Relaxed structures: R-3m PdCoO2(01-12) on P-3m1 Ti2O(01-11)

4 cells of PdCoO2(01-12) on 4 of Ti2O(01-11), with [01-1-1] along [2-1-10]; the film is strained by −3.3% and −3.9% in the plane and +3.5% along its normal. The learned potential PET-MAD placed the film on the substrate, for up to three pairs of terminations. DFT then relaxed up to 6 Å on each side of the interface, with the rest of the substrate held and the rest of the film rigid, and the same atoms of each slab alone.

The interface (20 Co, 64 O, 20 Pd and 48 Ti atoms), relaxed in r2SCAN+rVV10:
152
Lattice="-5.8963 0 0 0 -10.8976 0 0 0 38.4" pbc="T T F"
O -5.893 -10.24 7.073
O -2.945 -10.24 7.073
O -4.419 -4.791 7.073
O -1.471 -4.791 7.073
Ti -4.418 -8.825 7.162
Ti -1.47 -8.825 7.162
Ti -5.892 -3.376 7.162
Ti -2.944 -3.376 7.162
Ti -2.951 -6.309 7.407
Ti -0.003 -6.309 7.407
Ti -4.425 -0.86 7.407
Ti -1.477 -0.86 7.407
Ti -5.895 -10.054 9.306
Ti -2.947 -10.054 9.306
Ti -4.421 -4.605 9.306
Ti -1.473 -4.605 9.306
O -2.95 -6.129 9.47
O -0.001 -6.129 9.47
O -4.424 -0.68 9.47
O -1.475 -0.68 9.47
Ti -4.426 -7.637 9.6
Ti -1.478 -7.637 9.6
Ti -2.952 -2.188 9.6
Ti -0.004 -2.188 9.6
Ti -2.948 -5.771 11.561
Ti 0 -5.771 11.561
Ti -4.422 -0.322 11.561
Ti -1.474 -0.322 11.561
O -4.422 -7.309 11.695
O -1.474 -7.309 11.695
O -2.948 -1.86 11.695
O 0 -1.86 11.695
Ti -2.948 -8.853 11.839
Ti 0 -8.853 11.839
Ti -4.422 -3.404 11.839
Ti -1.474 -3.404 11.839
Ti -4.422 -6.96 13.806
Ti -1.474 -6.96 13.806
Ti -2.948 -1.512 13.806
Ti 0 -1.512 13.806
O -2.949 -8.493 13.961
O -0.001 -8.49 13.979
O -1.475 -3.052 13.975
O -4.425 -3.049 13.966
Ti -4.427 -10.014 14.076
Ti -1.473 -10.018 14.068
Ti -2.952 -4.579 14.092
Ti -0.002 -4.575 14.098
Ti -2.928 -8.179 16.076
Ti -0.017 -8.148 16.134
Ti -4.424 -2.72 16.079
Ti -1.474 -2.706 16.131
O -4.44 -9.678 16.219
O -1.461 -9.682 16.225
O -2.953 -4.247 16.22
Ti -2.94 -0.364 16.223
Ti -4.431 -5.8 16.294
Ti -1.481 -5.773 16.34
O -0.003 -4.236 16.266
Ti -0.008 -0.342 16.281
O -2.958 -10.881 18.109
O -5.893 -10.89 18.267
O -4.449 -5.474 18.294
Ti -4.37 -9.407 18.384
Ti -2.936 -3.982 18.374
Ti -0.028 -3.933 18.415
Ti -3.007 -6.939 18.521
O -1.44 -5.46 18.484
Ti -1.517 -9.47 18.585
Ti -4.4 -1.396 18.594
Ti -0.023 -6.929 18.681
Ti -1.489 -1.34 18.716
O -3.051 -9.327 20.017
O -3.071 -1.336 20.128
O -3.081 -4.019 20.255
O -3.092 -6.63 20.392
Co -2.02 -10.769 20.786
Co -1.96 -8.018 20.806
Co -1.958 -2.659 20.816
Pd -4.966 -9.37 20.879
Pd -4.965 -3.939 20.898
Co -1.98 -5.322 21.015
Pd -4.96 -1.234 21.04
Pd -4.945 -6.667 21.074
O -0.957 -9.426 21.494
O -0.979 -1.224 21.529
O -0.927 -6.7 21.615
O -0.909 -3.951 21.589
O -2.641 -10.76 22.75
O -2.624 -8.048 22.753
O -2.605 -5.31 22.778
O -2.63 -2.596 22.761
Pd -4.468 -10.757 23.418
Co -1.534 -9.41 23.358
Pd -4.457 -8.05 23.439
Co -1.528 -6.694 23.403
Pd -4.465 -5.303 23.413
Co -1.52 -3.94 23.398
Pd -4.46 -2.591 23.445
Co -1.545 -1.224 23.363
O -0.442 -10.766 24.009
O -0.434 -8.051 24.022
O -0.429 -5.316 24.029
O -0.436 -2.579 24.023
O -2.098 -9.402 25.186
O -2.099 -6.677 25.204
O -2.098 -3.952 25.199
O -2.099 -1.227 25.192
Co -1.002 -10.763 25.823
Pd -3.951 -9.403 25.825
Co -1.002 -8.039 25.823
Pd -3.951 -6.679 25.825
Co -1.002 -5.314 25.823
Pd -3.951 -3.954 25.825
Co -1.002 -2.59 25.823
Pd -3.951 -1.23 25.825
O -5.802 -9.401 26.444
O -5.802 -6.677 26.444
O -5.802 -3.952 26.444
O -5.802 -1.228 26.444
O -1.563 -10.761 27.626
O -1.563 -8.037 27.626
O -1.563 -5.312 27.626
O -1.563 -2.588 27.626
Pd -3.419 -10.761 28.242
Pd -3.419 -8.037 28.242
Pd -3.419 -5.312 28.242
Pd -3.419 -2.588 28.242
Co -0.475 -9.4 28.261
Co -0.475 -6.675 28.261
Co -0.475 -3.951 28.261
Co -0.475 -1.226 28.261
O -5.276 -10.761 28.874
O -5.276 -8.036 28.874
O -5.276 -5.312 28.874
O -5.276 -2.588 28.874
O -1.018 -9.398 30.085
O -1.018 -6.674 30.085
O -1.018 -3.949 30.085
O -1.018 -1.225 30.085
Pd -2.918 -9.398 30.635
Pd -2.918 -6.673 30.635
Pd -2.918 -3.949 30.635
Pd -2.918 -1.225 30.635
Co -5.745 -10.761 30.667
Co -5.745 -8.036 30.667
Co -5.745 -5.312 30.667
Co -5.745 -2.587 30.667
O -4.749 -9.399 31.325
O -4.749 -6.675 31.325
O -4.749 -3.95 31.325
O -4.749 -1.226 31.325

The strained slab of R-3m PdCoO2(01-12) alone (20 Co, 40 O and 20 Pd atoms), relaxed in r2SCAN+rVV10:
80
Lattice="-5.8963 0 0 0 -10.8976 0 0 0 24" pbc="T T F"
O -3.178 -9.391 6.525
O -3.178 -6.666 6.525
O -3.178 -3.942 6.525
O -3.178 -1.218 6.525
Co -2.168 -10.753 7.16
Pd -5.017 -9.391 7.18
Co -2.168 -8.028 7.16
Pd -5.017 -6.667 7.18
Co -2.168 -5.304 7.16
Pd -5.017 -3.942 7.18
Co -2.168 -2.58 7.16
Pd -5.017 -1.218 7.18
O -1.01 -9.391 7.752
O -1.01 -6.666 7.752
O -1.01 -3.942 7.752
O -1.01 -1.218 7.752
O -2.648 -10.753 8.957
O -2.648 -8.028 8.957
O -2.648 -5.304 8.957
O -2.648 -2.58 8.957
Pd -4.5 -10.753 9.569
Co -1.55 -9.391 9.561
Pd -4.5 -8.028 9.569
Co -1.55 -6.666 9.561
Pd -4.5 -5.304 9.569
Co -1.55 -3.942 9.561
Pd -4.5 -2.58 9.569
Co -1.55 -1.217 9.561
O -0.454 -10.753 10.187
O -0.454 -8.028 10.187
O -0.454 -5.304 10.187
O -0.454 -2.579 10.187
O -2.113 -9.39 11.378
O -2.113 -6.666 11.378
O -2.113 -3.941 11.378
O -2.113 -1.217 11.378
Co -1.018 -10.752 11.998
Pd -3.967 -9.392 12
Co -1.018 -8.027 11.998
Pd -3.967 -6.667 12
Co -1.018 -5.303 11.998
Pd -3.967 -3.943 12
Co -1.018 -2.579 11.998
Pd -3.967 -1.218 12
O -5.818 -9.39 12.619
O -5.818 -6.665 12.619
O -5.818 -3.941 12.619
O -5.818 -1.216 12.619
O -1.579 -10.75 13.801
O -1.579 -8.026 13.801
O -1.579 -5.301 13.801
O -1.579 -2.577 13.801
Pd -3.434 -10.75 14.416
Co -0.491 -9.388 14.436
Pd -3.434 -8.025 14.416
Co -0.491 -6.664 14.436
Pd -3.434 -5.301 14.416
Co -0.491 -3.939 14.436
Pd -3.434 -2.577 14.416
Co -0.491 -1.215 14.436
O -5.292 -10.749 15.048
O -5.292 -8.025 15.048
O -5.292 -5.301 15.048
O -5.292 -2.576 15.048
O -1.034 -9.387 16.259
O -1.034 -6.662 16.259
O -1.034 -3.938 16.259
O -1.034 -1.214 16.259
Co -5.76 -10.749 16.842
Pd -2.934 -9.386 16.81
Co -5.76 -8.025 16.842
Pd -2.934 -6.662 16.81
Co -5.76 -5.3 16.842
Pd -2.934 -3.938 16.81
Co -5.76 -2.576 16.842
Pd -2.934 -1.213 16.81
O -4.765 -9.388 17.5
O -4.765 -6.663 17.5
O -4.765 -3.939 17.5
O -4.765 -1.214 17.5
